Relaxed surfaces of ZrScTi4Zn12O7N11 (Pc)

Miller indices refer to the conventional cell with roughly a = 9.9 Å, b = 17.2 Å, c = 5.2 Å, beta = 90.1°. A slab's termination, or an adsorbate's site, needn't be the most stable one. Unless it was free, the lattice is the bulk crystal's, which may come from another functional.

A (010) slab with C added as an adsorbate (1 C, 44 N, 28 O, 4 Sc, 16 Ti, 48 Zn and 4 Zr atoms, net moment 1.8 μB), relaxed in RPBE with the first 72 atoms held:
145
Lattice="-10.6862 0 0 -5.3236 -10.0496 0 0 0 30.6676" pbc="T T F"
Zr -13.275 -10.023 6.287
Zr -7.932 -10.023 6.287
O -11.351 -10.036 6.443
O -6.008 -10.036 6.443
O -11.214 -6.727 6.406
O -5.871 -6.727 6.406
O -11.208 -3.374 6.387
O -5.865 -3.374 6.387
Zn -7.732 -3.366 6.745
Zn -2.389 -3.366 6.745
Zn -13.069 -6.698 6.828
Zn -7.726 -6.698 6.828
N -8.552 -1.613 7.217
N -3.209 -1.613 7.217
Zn -10.613 -5.038 7.311
O -8.567 -5.028 7.325
Zn -5.269 -5.038 7.311
O -3.224 -5.028 7.325
N -13.894 -8.445 7.402
N -8.551 -8.445 7.402
Zn -10.585 -1.816 7.436
Zn -5.242 -1.816 7.436
Zn -10.603 -8.277 7.463
Zn -5.26 -8.277 7.463
Sc -8.006 -1.66 9.346
Sc -2.663 -1.66 9.346
Ti -13.34 -8.37 9.369
Ti -7.997 -8.37 9.369
N -11.393 -8.282 9.372
N -6.05 -8.282 9.372
N -11.22 -5.054 9.351
N -5.877 -5.054 9.351
Zn -13.295 -5.037 9.44
Zn -7.952 -5.037 9.44
N -11.235 -1.784 9.366
N -5.892 -1.784 9.366
N -13.905 -9.923 10.247
N -8.562 -9.923 10.247
N -14.067 -6.783 10.218
N -8.724 -6.783 10.218
Ti -10.678 -6.685 10.262
Ti -5.335 -6.685 10.262
Ti -10.643 -3.394 10.275
N -8.73 -3.371 10.27
Ti -5.3 -3.394 10.275
N -3.387 -3.371 10.27
Zn -10.654 -0.003 10.265
Zn -5.311 -0.003 10.265
N -11.236 -6.616 12.121
N -5.893 -6.616 12.121
Zn -13.284 -10.026 12.202
O -11.24 -10.047 12.212
Zn -7.941 -10.026 12.202
O -5.897 -10.047 12.212
Zn -13.328 -6.682 12.201
Zn -7.985 -6.682 12.201
N -11.233 -3.431 12.151
Zn -7.982 -3.377 12.199
N -5.89 -3.431 12.151
Zn -2.639 -3.377 12.199
Zn -10.619 -8.342 13.096
Zn -5.276 -8.342 13.096
Ti -10.68 -5.023 13.119
Ti -5.337 -5.023 13.119
Zn -10.628 -1.7 13.11
O -8.577 -1.66 13.132
Zn -5.285 -1.7 13.11
O -3.234 -1.66 13.132
O -13.919 -8.365 13.157
O -8.576 -8.365 13.157
N -8.734 -5.036 13.243
N -3.391 -5.036 13.243
N -11.409 -5.035 14.932
N -6.06 -5.037 14.932
O -11.249 -8.374 15.02
O -5.902 -8.367 15.022
Ti -8.004 -5.022 15.04
Ti -2.665 -5.023 15.044
O -11.251 -1.652 15.044
Zn -7.955 -1.699 15.044
O -5.905 -1.659 15.046
Zn -2.613 -1.703 15.047
Zn -13.291 -8.34 15.062
Zn -7.946 -8.345 15.059
Zn -15.97 -10.023 15.99
O -13.92 -10.043 15.954
Zn -10.619 -10.032 15.986
Zn -10.655 -6.688 15.96
Zn -5.32 -6.682 15.979
N -8.563 -6.622 16.035
Zn -10.654 -3.369 15.965
N -8.56 -3.425 16.008
Zn -5.316 -3.377 15.981
N -3.217 -3.431 16.026
O -3.248 -0.002 15.956
N -13.908 -6.614 16.059
Zn -7.962 -10.033 17.873
N -11.405 -6.795 17.947
Ti -13.34 -6.687 17.9
Ti -8.003 -6.692 17.884
Ti -7.96 -3.391 17.874
N -6.05 -3.38 17.912
Ti -2.63 -3.384 17.887
N -11.415 -3.348 17.899
Zn -7.972 -0.033 17.86
N -11.236 -9.932 17.956
N -5.892 -9.922 17.965
N -6.049 -6.787 17.967
Zn -10.631 -5.034 18.694
Ti -10.662 -8.375 18.826
N -14.075 -8.273 18.803
N -8.722 -8.282 18.785
N -8.576 -5.053 18.756
Zn -5.302 -5.042 18.792
N -3.195 -5.048 18.847
N -8.537 -1.785 18.809
N -3.263 -1.784 18.805
Ti -5.349 -8.361 18.86
Sc -10.644 -1.661 18.859
Sc -5.382 -1.678 18.903
Zn -13.207 -8.658 20.516
Zn -2.507 -1.425 20.559
Zn -7.974 -8.272 20.709
Zn -13.204 -5.03 20.724
N -11.27 -8.388 20.792
N -5.919 -8.402 20.808
O -11.22 -5.022 20.808
Zn -8.073 -5.029 20.751
O -6.014 -5.025 20.804
Zn -7.94 -1.805 20.767
N -11.287 -1.672 20.977
N -5.901 -1.663 21.022
Zn -10.441 -6.706 21.44
Zn -10.444 -3.351 21.521
O -13.952 -10.045 21.72
O -8.585 -10.024 21.721
O -8.558 -6.696 21.744
Zn -5.607 -6.7 21.668
O -8.556 -3.395 21.776
Zn -5.586 -3.393 21.768
Zr -15.913 -10.026 21.853
Zr -10.546 -10.015 21.859
C -3.6 -5.097 22.426
O -4.013 -6.262 22.815
O -4.071 -4.011 22.94

A (010) slab (44 N, 28 O, 4 Sc, 16 Ti, 48 Zn and 4 Zr atoms), relaxed in RPBE with the first 72 atoms held:
144
Lattice="-10.6862 0 0 -5.3236 -10.0496 0 0 0 30.6676" pbc="T T F"
Zr -13.275 -10.023 6.287
Zr -7.932 -10.023 6.287
O -11.351 -10.036 6.443
O -6.008 -10.036 6.443
O -11.214 -6.727 6.406
O -5.871 -6.727 6.406
O -11.208 -3.374 6.387
O -5.865 -3.374 6.387
Zn -7.732 -3.366 6.745
Zn -2.389 -3.366 6.745
Zn -13.069 -6.698 6.828
Zn -7.726 -6.698 6.828
N -8.552 -1.613 7.217
N -3.209 -1.613 7.217
Zn -10.613 -5.038 7.311
O -8.567 -5.028 7.325
Zn -5.269 -5.038 7.311
O -3.224 -5.028 7.325
N -13.894 -8.445 7.402
N -8.551 -8.445 7.402
Zn -10.585 -1.816 7.436
Zn -5.242 -1.816 7.436
Zn -10.603 -8.277 7.463
Zn -5.26 -8.277 7.463
Sc -8.006 -1.66 9.346
Sc -2.663 -1.66 9.346
Ti -13.34 -8.37 9.369
Ti -7.997 -8.37 9.369
N -11.393 -8.282 9.372
N -6.05 -8.282 9.372
N -11.22 -5.054 9.351
N -5.877 -5.054 9.351
Zn -13.295 -5.037 9.44
Zn -7.952 -5.037 9.44
N -11.235 -1.784 9.366
N -5.892 -1.784 9.366
N -13.905 -9.923 10.247
N -8.562 -9.923 10.247
N -14.067 -6.783 10.218
N -8.724 -6.783 10.218
Ti -10.678 -6.685 10.262
Ti -5.335 -6.685 10.262
Ti -10.643 -3.394 10.275
N -8.73 -3.371 10.27
Ti -5.3 -3.394 10.275
N -3.387 -3.371 10.27
Zn -10.654 -0.003 10.265
Zn -5.311 -0.003 10.265
N -11.236 -6.616 12.121
N -5.893 -6.616 12.121
Zn -13.284 -10.026 12.202
O -11.24 -10.047 12.212
Zn -7.941 -10.026 12.202
O -5.897 -10.047 12.212
Zn -13.328 -6.682 12.201
Zn -7.985 -6.682 12.201
N -11.233 -3.431 12.151
Zn -7.982 -3.377 12.199
N -5.89 -3.431 12.151
Zn -2.639 -3.377 12.199
Zn -10.619 -8.342 13.096
Zn -5.276 -8.342 13.096
Ti -10.68 -5.023 13.119
Ti -5.337 -5.023 13.119
Zn -10.628 -1.7 13.11
O -8.577 -1.66 13.132
Zn -5.285 -1.7 13.11
O -3.234 -1.66 13.132
O -13.919 -8.365 13.157
O -8.576 -8.365 13.157
N -8.734 -5.036 13.243
N -3.391 -5.036 13.243
N -11.404 -5.036 14.925
N -6.061 -5.036 14.925
O -11.246 -8.365 15.011
O -5.902 -8.365 15.011
Ti -8.008 -5.022 15.05
Ti -2.665 -5.023 15.05
O -11.247 -1.66 15.037
O -5.904 -1.66 15.037
Zn -13.29 -8.342 15.073
Zn -7.947 -8.341 15.073
Zn -7.956 -1.7 15.058
Zn -2.613 -1.7 15.059
Zn -15.954 -10.026 15.967
O -13.909 -10.047 15.958
Zn -10.612 -10.026 15.968
O -8.566 -10.046 15.958
Zn -10.654 -6.681 15.969
Zn -5.311 -6.681 15.969
N -13.906 -6.615 16.049
N -8.563 -6.615 16.049
Zn -10.652 -3.377 15.971
N -8.559 -3.431 16.019
Zn -5.309 -3.377 15.971
N -3.216 -3.431 16.018
N -11.23 -9.923 17.923
N -5.887 -9.922 17.923
Ti -13.346 -6.684 17.908
Ti -8.003 -6.684 17.908
N -11.398 -3.371 17.9
Ti -7.969 -3.394 17.896
N -6.055 -3.371 17.901
Ti -2.626 -3.394 17.896
Zn -7.979 -0.003 17.904
Zn -2.636 -0.002 17.904
N -11.393 -6.783 17.953
N -6.05 -6.783 17.953
Zn -10.621 -5.036 18.732
Zn -5.278 -5.036 18.732
Ti -10.666 -8.37 18.802
Ti -5.323 -8.37 18.802
N -14.061 -8.282 18.799
N -8.719 -8.281 18.799
N -8.545 -5.054 18.821
N -3.202 -5.053 18.821
N -8.56 -1.784 18.806
N -3.216 -1.784 18.806
Sc -10.675 -1.659 18.826
Sc -5.331 -1.659 18.826
Zn -13.27 -8.276 20.71
Zn -7.927 -8.276 20.71
Zn -7.909 -1.815 20.738
Zn -2.566 -1.816 20.737
N -11.219 -8.445 20.769
N -5.876 -8.445 20.768
O -11.235 -5.027 20.848
O -5.892 -5.027 20.848
Zn -13.282 -5.038 20.863
Zn -7.939 -5.037 20.863
N -11.219 -1.612 20.955
N -5.876 -1.612 20.955
Zn -10.395 -6.698 21.344
Zn -5.053 -6.698 21.344
Zn -10.401 -3.363 21.429
Zn -5.058 -3.364 21.428
O -14.018 -10.036 21.73
O -8.675 -10.035 21.729
O -13.883 -6.726 21.768
O -8.54 -6.727 21.768
O -8.533 -3.373 21.789
O -3.19 -3.373 21.787
Zr -15.941 -10.022 21.885
Zr -10.598 -10.022 21.885
